Relaxed structures: Rb2Ag2ZrSe4

Hydrostatic pressure was applied to Rb2Ag2ZrSe4. The atoms and the lattice relaxed at each pressure.

Rb2Ag2ZrSe4 (C222), at 1 GPa, relaxed in HSE06 (VASP):
{"group": "C222", "cell": {"a": 6.228, "b": 13.842, "c": 6.208}, "sites": [["Ag", "2a", 0, 0, 0], ["Ag", "2c", 0, 0.5, 0.5], ["Rb", "4k", 0.25, 0.25, 0.2641], ["Se", "8l", 0.2315, 0.3905, 0.7689], ["Zr", "2b", 0, 0.5, 0]]}

Rb2Ag2ZrSe4 (C222), at 1 GPa, relaxed in PBEsol (VASP):
{"group": "C222", "cell": {"a": 6.102, "b": 13.518, "c": 6.091}, "sites": [["Ag", "2a", 0, 0, 0], ["Ag", "2c", 0, 0.5, 0.5], ["Rb", "4k", 0.25, 0.25, 0.2641], ["Se", "8l", 0.2378, 0.3886, 0.7632], ["Zr", "2b", 0, 0.5, 0]]}

Rb2Ag2ZrSe4 (C222), at 1 GPa, relaxed in r2SCAN (VASP):
{"group": "C222", "cell": {"a": 6.189, "b": 13.798, "c": 6.173}, "sites": [["Ag", "2a", 0, 0, 0], ["Ag", "2c", 0, 0.5, 0.5], ["Rb", "4k", 0.25, 0.25, 0.2657], ["Se", "8l", 0.2345, 0.3897, 0.7664], ["Zr", "2b", 0, 0.5, 0]]}

Rb2Ag2ZrSe4 (C222), at 2 GPa, relaxed in HSE06 (VASP):
{"group": "C222", "cell": {"a": 6.164, "b": 13.627, "c": 6.148}, "sites": [["Ag", "2a", 0, 0, 0], ["Ag", "2c", 0, 0.5, 0.5], ["Rb", "4k", 0.25, 0.25, 0.2659], ["Se", "8l", 0.2336, 0.3887, 0.7673], ["Zr", "2b", 0, 0.5, 0]]}

Rb2Ag2ZrSe4 (C222), at 2 GPa, relaxed in PBEsol (VASP):
{"group": "C222", "cell": {"a": 6.052, "b": 13.328, "c": 6.044}, "sites": [["Ag", "2a", 0, 0, 0], ["Ag", "2c", 0, 0.5, 0.5], ["Rb", "4k", 0.25, 0.25, 0.2649], ["Se", "8l", 0.2395, 0.387, 0.7619], ["Zr", "2b", 0, 0.5, 0]]}

Rb2Ag2ZrSe4 (C222), at 2 GPa, relaxed in r2SCAN (VASP):
{"group": "C222", "cell": {"a": 6.13, "b": 13.61, "c": 6.118}, "sites": [["Ag", "2a", 0, 0, 0], ["Ag", "2c", 0, 0.5, 0.5], ["Rb", "4k", 0.25, 0.25, 0.2667], ["Se", "8l", 0.2363, 0.3882, 0.7649], ["Zr", "2b", 0, 0.5, 0]]}

Rb2Ag2ZrSe4 (C222), at 4 GPa, relaxed in HSE06 (VASP):
{"group": "C222", "cell": {"a": 6.061, "b": 13.31, "c": 6.051}, "sites": [["Ag", "2a", 0, 0, 0], ["Ag", "2c", 0, 0.5, 0.5], ["Rb", "4k", 0.25, 0.25, 0.2672], ["Se", "8l", 0.2369, 0.3861, 0.7645], ["Zr", "2b", 0, 0.5, 0]]}

Rb2Ag2ZrSe4 (C222), at 4 GPa, relaxed in PBEsol (VASP):
{"group": "C222", "cell": {"a": 5.967, "b": 13.037, "c": 5.964}, "sites": [["Ag", "2a", 0, 0, 0], ["Ag", "2c", 0, 0.5, 0.5], ["Rb", "4k", 0.25, 0.25, 0.2652], ["Se", "8l", 0.2424, 0.3845, 0.7594], ["Zr", "2b", 0, 0.5, 0]]}

Rb2Ag2ZrSe4 (C222), at 4 GPa, relaxed in r2SCAN (VASP):
{"group": "C222", "cell": {"a": 6.034, "b": 13.321, "c": 6.029}, "sites": [["Ag", "2a", 0, 0, 0], ["Ag", "2c", 0, 0.5, 0.5], ["Rb", "4k", 0.25, 0.25, 0.2671], ["Se", "8l", 0.2395, 0.3858, 0.7622], ["Zr", "2b", 0, 0.5, 0]]}
